Relaxed structures from a DFT study of C2H6 adsorbed on Al-terminated θ-CuAl2(001)

They can include metastable forms and reference structures, such as a clean host or a free molecule. Learned potentials proposed many of the starting structures, and made any amorphous part.

A slab (Al64C2Cu24H6), relaxed in rev-vdW-DF2 with the first 48 atoms held:
96
Lattice="12.0884 0 0 0 12.0884 0 0 0 25" pbc="T T F"
Al 3.979 0.957 6
Al 10.023 0.957 6
Al 0.957 2.065 6
Al 7.001 2.065 6
Al 5.088 3.979 6
Al 11.132 3.979 6
Al 2.065 5.088 6
Al 8.11 5.088 6
Al 3.979 7.001 6
Al 10.023 7.001 6
Al 0.957 8.11 6
Al 7.001 8.11 6
Al 5.088 10.023 6
Al 11.132 10.023 6
Al 2.065 11.132 6
Al 8.11 11.132 6
Cu 0 0 7.218
Cu 6.044 0 7.218
Cu 3.022 3.022 7.218
Cu 9.066 3.022 7.218
Cu 0 6.044 7.218
Cu 6.044 6.044 7.218
Cu 3.022 9.066 7.218
Cu 9.066 9.066 7.218
Al 2.065 0.957 8.435
Al 8.11 0.957 8.435
Al 5.088 2.065 8.435
Al 11.132 2.065 8.435
Al 0.957 3.979 8.435
Al 7.001 3.979 8.435
Al 3.979 5.088 8.435
Al 10.023 5.088 8.435
Al 2.065 7.001 8.435
Al 8.11 7.001 8.435
Al 5.088 8.11 8.435
Al 11.132 8.11 8.435
Al 0.957 10.023 8.435
Al 7.001 10.023 8.435
Al 3.979 11.132 8.435
Al 10.023 11.132 8.435
Cu 0 0 9.653
Cu 6.044 0 9.653
Cu 3.022 3.022 9.653
Cu 9.066 3.022 9.653
Cu 0 6.044 9.653
Cu 6.044 6.044 9.653
Cu 3.022 9.066 9.653
Cu 9.066 9.066 9.653
Al 3.967 0.947 10.816
Al 10.012 0.945 10.815
Al 0.944 2.074 10.813
Al 6.988 2.077 10.816
Al 5.099 3.968 10.816
Al 11.141 3.965 10.811
Al 2.081 5.102 10.812
Al 8.122 5.099 10.816
Al 3.971 6.992 10.815
Al 10.012 6.989 10.814
Al 0.946 8.122 10.814
Al 6.99 8.121 10.817
Al 5.099 10.012 10.816
Al 11.143 10.011 10.816
Al 2.076 11.144 10.817
Al 8.121 11.143 10.816
Cu 6.044 0.001 12.125
Cu 3.02 3.026 12.125
Cu 9.062 3.022 12.123
Cu 0.005 6.043 12.123
Cu 6.05 6.046 12.124
Cu 3.023 9.071 12.124
Cu 9.066 9.067 12.125
Cu 0.001 12.086 12.124
Al 2.091 0.934 13.104
Al 8.14 0.927 13.1
Al 5.112 2.095 13.104
Al 11.146 2.082 13.109
Al 0.909 3.932 13.077
Al 6.968 3.948 13.1
Al 3.956 5.121 13.101
Al 10.001 5.111 13.102
Al 2.101 6.973 13.095
Al 8.147 6.969 13.1
Al 5.113 8.135 13.106
Al 11.16 8.135 13.101
Al 0.925 9.99 13.101
Al 6.968 9.99 13.1
Al 3.947 11.167 13.1
Al 9.995 11.161 13.102
H 11.969 5.903 15.772
H 1.997 4.476 15.879
H 1.209 6.793 16.542
C 0.549 5.918 16.649
H 0.692 3.746 16.837
C 1.351 4.625 16.76
H 12.01 6.082 17.538
H 2.006 4.631 17.643

A slab (Al64C2Cu24H6), relaxed in rev-vdW-DF2 with the first 48 atoms held:
96
Lattice="12.0884 0 0 0 12.0884 0 0 0 25" pbc="T T F"
Al 3.979 0.957 6
Al 10.023 0.957 6
Al 0.957 2.065 6
Al 7.001 2.065 6
Al 5.088 3.979 6
Al 11.132 3.979 6
Al 2.065 5.088 6
Al 8.11 5.088 6
Al 3.979 7.001 6
Al 10.023 7.001 6
Al 0.957 8.11 6
Al 7.001 8.11 6
Al 5.088 10.023 6
Al 11.132 10.023 6
Al 2.065 11.132 6
Al 8.11 11.132 6
Cu 0 0 7.218
Cu 6.044 0 7.218
Cu 3.022 3.022 7.218
Cu 9.066 3.022 7.218
Cu 0 6.044 7.218
Cu 6.044 6.044 7.218
Cu 3.022 9.066 7.218
Cu 9.066 9.066 7.218
Al 2.065 0.957 8.435
Al 8.11 0.957 8.435
Al 5.088 2.065 8.435
Al 11.132 2.065 8.435
Al 0.957 3.979 8.435
Al 7.001 3.979 8.435
Al 3.979 5.088 8.435
Al 10.023 5.088 8.435
Al 2.065 7.001 8.435
Al 8.11 7.001 8.435
Al 5.088 8.11 8.435
Al 11.132 8.11 8.435
Al 0.957 10.023 8.435
Al 7.001 10.023 8.435
Al 3.979 11.132 8.435
Al 10.023 11.132 8.435
Cu 0 0 9.653
Cu 6.044 0 9.653
Cu 3.022 3.022 9.653
Cu 9.066 3.022 9.653
Cu 0 6.044 9.653
Cu 6.044 6.044 9.653
Cu 3.022 9.066 9.653
Cu 9.066 9.066 9.653
Al 3.967 0.945 10.816
Al 10.012 0.944 10.817
Al 0.946 2.077 10.816
Al 6.99 2.076 10.816
Al 5.099 3.967 10.817
Al 11.143 3.966 10.814
Al 2.076 5.099 10.814
Al 8.118 5.096 10.815
Al 3.966 6.989 10.816
Al 10.007 6.986 10.812
Al 0.948 8.123 10.811
Al 6.99 8.12 10.816
Al 5.101 10.011 10.816
Al 11.145 10.014 10.813
Al 2.077 11.143 10.815
Al 8.121 11.142 10.816
Cu -0.001 0.002 12.124
Cu 6.044 -0.001 12.125
Cu 3.023 3.021 12.125
Cu 9.066 3.018 12.124
Cu 6.039 6.042 12.124
Cu 12.083 6.045 12.123
Cu 3.026 9.066 12.123
Cu 9.069 9.062 12.125
Al 2.093 0.928 13.102
Al 8.142 0.921 13.1
Al 5.121 2.098 13.1
Al 11.163 2.097 13.101
Al 0.929 3.952 13.1
Al 6.976 3.953 13.106
Al 3.941 5.12 13.1
Al 9.987 5.115 13.094
Al 2.087 6.977 13.103
Al 8.132 6.968 13.102
Al 5.12 8.14 13.1
Al 11.179 8.155 13.078
Al 0.942 10.006 13.109
Al 6.977 9.993 13.104
Al 3.948 11.161 13.1
Al 9.997 11.155 13.104
H 0.118 6.081 15.767
H 10.145 7.583 15.892
H 10.849 5.233 16.534
C 11.541 6.083 16.646
C 10.788 7.404 16.77
H 11.478 8.257 16.852
H 0.076 5.889 17.532
H 10.135 7.414 17.656

A slab (Al64C2Cu24H6), relaxed in rev-vdW-DF2 with the first 48 atoms held:
96
Lattice="12.0884 0 0 0 12.0884 0 0 0 25" pbc="T T F"
Al 3.979 0.957 6
Al 10.023 0.957 6
Al 0.957 2.065 6
Al 7.001 2.065 6
Al 5.088 3.979 6
Al 11.132 3.979 6
Al 2.065 5.088 6
Al 8.11 5.088 6
Al 3.979 7.001 6
Al 10.023 7.001 6
Al 0.957 8.11 6
Al 7.001 8.11 6
Al 5.088 10.023 6
Al 11.132 10.023 6
Al 2.065 11.132 6
Al 8.11 11.132 6
Cu 0 0 7.218
Cu 6.044 0 7.218
Cu 3.022 3.022 7.218
Cu 9.066 3.022 7.218
Cu 0 6.044 7.218
Cu 6.044 6.044 7.218
Cu 3.022 9.066 7.218
Cu 9.066 9.066 7.218
Al 2.065 0.957 8.435
Al 8.11 0.957 8.435
Al 5.088 2.065 8.435
Al 11.132 2.065 8.435
Al 0.957 3.979 8.435
Al 7.001 3.979 8.435
Al 3.979 5.088 8.435
Al 10.023 5.088 8.435
Al 2.065 7.001 8.435
Al 8.11 7.001 8.435
Al 5.088 8.11 8.435
Al 11.132 8.11 8.435
Al 0.957 10.023 8.435
Al 7.001 10.023 8.435
Al 3.979 11.132 8.435
Al 10.023 11.132 8.435
Cu 0 0 9.653
Cu 6.044 0 9.653
Cu 3.022 3.022 9.653
Cu 9.066 3.022 9.653
Cu 0 6.044 9.653
Cu 6.044 6.044 9.653
Cu 3.022 9.066 9.653
Cu 9.066 9.066 9.653
Al 3.971 0.948 10.815
Al 10.012 0.945 10.813
Al 0.946 2.077 10.814
Al 6.99 2.077 10.817
Al 5.099 3.968 10.816
Al 11.143 3.966 10.816
Al 2.077 5.1 10.817
Al 8.121 5.099 10.816
Al 3.967 6.991 10.816
Al 10.012 6.99 10.815
Al 0.944 8.118 10.813
Al 6.989 8.121 10.816
Al 5.099 10.013 10.815
Al 11.141 10.008 10.811
Al 2.082 11.147 10.812
Al 8.122 11.143 10.816
Cu 6.049 0.001 12.124
Cu 3.023 3.027 12.124
Cu 9.067 3.023 12.125
Cu 0.001 6.04 12.124
Cu 6.045 6.045 12.125
Cu 3.021 9.071 12.125
Cu 9.064 9.068 12.124
Cu 0.005 12.086 12.122
Al 2.101 0.93 13.096
Al 8.146 0.926 13.101
Al 5.113 2.091 13.106
Al 11.158 2.087 13.103
Al 0.924 3.943 13.1
Al 6.968 3.946 13.1
Al 3.947 5.124 13.1
Al 9.994 5.118 13.101
Al 2.09 6.979 13.105
Al 8.14 6.973 13.101
Al 5.113 8.139 13.104
Al 11.147 8.124 13.11
Al 0.909 9.975 13.075
Al 6.969 9.992 13.1
Al 3.955 11.165 13.101
Al 10.001 11.16 13.1
H 1.757 10.247 15.842
H 0.448 0.348 15.899
H 11.475 11.065 16.271
C 0.26 11.633 16.629
C 1.481 10.732 16.794
H 2.359 11.302 17.132
H 1.296 9.931 17.524
H 12.068 0.021 17.58

A slab (Al64C2Cu24H6), relaxed in rev-vdW-DF2 with the first 48 atoms held:
96
Lattice="12.0884 0 0 0 12.0884 0 0 0 25" pbc="T T F"
Al 3.979 0.957 6
Al 10.023 0.957 6
Al 0.957 2.065 6
Al 7.001 2.065 6
Al 5.088 3.979 6
Al 11.132 3.979 6
Al 2.065 5.088 6
Al 8.11 5.088 6
Al 3.979 7.001 6
Al 10.023 7.001 6
Al 0.957 8.11 6
Al 7.001 8.11 6
Al 5.088 10.023 6
Al 11.132 10.023 6
Al 2.065 11.132 6
Al 8.11 11.132 6
Cu 0 0 7.218
Cu 6.044 0 7.218
Cu 3.022 3.022 7.218
Cu 9.066 3.022 7.218
Cu 0 6.044 7.218
Cu 6.044 6.044 7.218
Cu 3.022 9.066 7.218
Cu 9.066 9.066 7.218
Al 2.065 0.957 8.435
Al 8.11 0.957 8.435
Al 5.088 2.065 8.435
Al 11.132 2.065 8.435
Al 0.957 3.979 8.435
Al 7.001 3.979 8.435
Al 3.979 5.088 8.435
Al 10.023 5.088 8.435
Al 2.065 7.001 8.435
Al 8.11 7.001 8.435
Al 5.088 8.11 8.435
Al 11.132 8.11 8.435
Al 0.957 10.023 8.435
Al 7.001 10.023 8.435
Al 3.979 11.132 8.435
Al 10.023 11.132 8.435
Cu 0 0 9.653
Cu 6.044 0 9.653
Cu 3.022 3.022 9.653
Cu 9.066 3.022 9.653
Cu 0 6.044 9.653
Cu 6.044 6.044 9.653
Cu 3.022 9.066 9.653
Cu 9.066 9.066 9.653
Al 3.968 0.947 10.816
Al 10.014 0.943 10.811
Al 0.944 2.077 10.816
Al 6.985 2.08 10.813
Al 5.096 3.97 10.815
Al 11.143 3.967 10.814
Al 2.077 5.099 10.817
Al 8.121 5.1 10.814
Al 3.967 6.99 10.816
Al 10.012 6.989 10.816
Al 0.945 8.121 10.816
Al 6.99 8.122 10.816
Al 5.099 10.013 10.816
Al 11.143 10.011 10.815
Al 2.078 11.143 10.816
Al 8.123 11.141 10.813
Cu 0.004 0 12.123
Cu 6.046 0.004 12.126
Cu 3.017 3.024 12.124
Cu 9.062 3.021 12.123
Cu 0.001 6.045 12.125
Cu 6.043 6.048 12.124
Cu 3.022 9.067 12.125
Cu 9.066 9.064 12.124
Al 2.098 0.926 13.101
Al 8.156 0.912 13.079
Al 5.111 2.098 13.102
Al 11.154 2.088 13.102
Al 0.919 3.946 13.1
Al 6.966 3.952 13.095
Al 3.953 5.114 13.106
Al 9.994 5.115 13.099
Al 2.098 6.969 13.1
Al 8.14 6.97 13.101
Al 5.119 8.145 13.1
Al 11.16 8.138 13.102
Al 0.926 9.993 13.1
Al 6.976 9.999 13.104
Al 10.008 11.149 13.108
Al 3.954 11.161 13.103
H 9.294 3.024 15.76
H 7.218 1.545 15.903
H 7.964 3.875 16.572
C 8.648 3.015 16.653
H 8.563 0.839 16.823
C 7.881 1.701 16.771
H 9.292 3.186 17.528
H 7.247 1.682 17.669

A slab (Al64C2Cu24H6), relaxed in rev-vdW-DF2 with the first 48 atoms held:
96
Lattice="12.0884 0 0 0 12.0884 0 0 0 25" pbc="T T F"
Al 3.979 0.957 6
Al 10.023 0.957 6
Al 0.957 2.065 6
Al 7.001 2.065 6
Al 5.088 3.979 6
Al 11.132 3.979 6
Al 2.065 5.088 6
Al 8.11 5.088 6
Al 3.979 7.001 6
Al 10.023 7.001 6
Al 0.957 8.11 6
Al 7.001 8.11 6
Al 5.088 10.023 6
Al 11.132 10.023 6
Al 2.065 11.132 6
Al 8.11 11.132 6
Cu 0 0 7.218
Cu 6.044 0 7.218
Cu 3.022 3.022 7.218
Cu 9.066 3.022 7.218
Cu 0 6.044 7.218
Cu 6.044 6.044 7.218
Cu 3.022 9.066 7.218
Cu 9.066 9.066 7.218
Al 2.065 0.957 8.435
Al 8.11 0.957 8.435
Al 5.088 2.065 8.435
Al 11.132 2.065 8.435
Al 0.957 3.979 8.435
Al 7.001 3.979 8.435
Al 3.979 5.088 8.435
Al 10.023 5.088 8.435
Al 2.065 7.001 8.435
Al 8.11 7.001 8.435
Al 5.088 8.11 8.435
Al 11.132 8.11 8.435
Al 0.957 10.023 8.435
Al 7.001 10.023 8.435
Al 3.979 11.132 8.435
Al 10.023 11.132 8.435
Cu 0 0 9.653
Cu 6.044 0 9.653
Cu 3.022 3.022 9.653
Cu 9.066 3.022 9.653
Cu 0 6.044 9.653
Cu 6.044 6.044 9.653
Cu 3.022 9.066 9.653
Cu 9.066 9.066 9.653
Al 3.966 0.945 10.816
Al 10.01 0.948 10.813
Al 0.945 2.075 10.816
Al 6.989 2.077 10.815
Al 5.099 3.967 10.816
Al 11.143 3.966 10.816
Al 2.077 5.098 10.816
Al 8.12 5.099 10.816
Al 3.967 6.989 10.817
Al 10.011 6.988 10.813
Al 0.949 8.119 10.815
Al 6.99 8.121 10.814
Al 5.1 10.012 10.816
Al 11.147 10.008 10.813
Al 2.076 11.142 10.816
Al 8.119 11.145 10.811
Cu 6.04 0 12.123
Cu 3.022 3.021 12.125
Cu 9.067 3.024 12.124
Cu 0.001 6.04 12.124
Cu 6.043 6.043 12.125
Cu 3.027 9.065 12.124
Cu 9.071 9.067 12.123
Cu 12.086 12.084 12.125
Al 2.09 0.927 13.103
Al 8.124 0.939 13.109
Al 5.118 2.095 13.1
Al 11.157 2.089 13.104
Al 0.925 3.944 13.1
Al 6.973 3.95 13.102
Al 3.945 5.12 13.1
Al 9.992 5.118 13.101
Al 2.091 6.975 13.106
Al 8.138 6.973 13.098
Al 5.126 8.142 13.1
Al 11.169 8.138 13.093
Al 0.935 9.991 13.102
Al 6.979 10 13.102
Al 3.946 11.162 13.1
Al 9.975 11.177 13.079
H 8.887 9.005 15.743
H 10.949 10.503 15.888
H 10.234 8.157 16.53
C 9.541 9.008 16.63
C 10.294 10.329 16.759
H 9.604 11.183 16.829
H 8.908 8.818 17.509
H 10.936 10.343 17.652
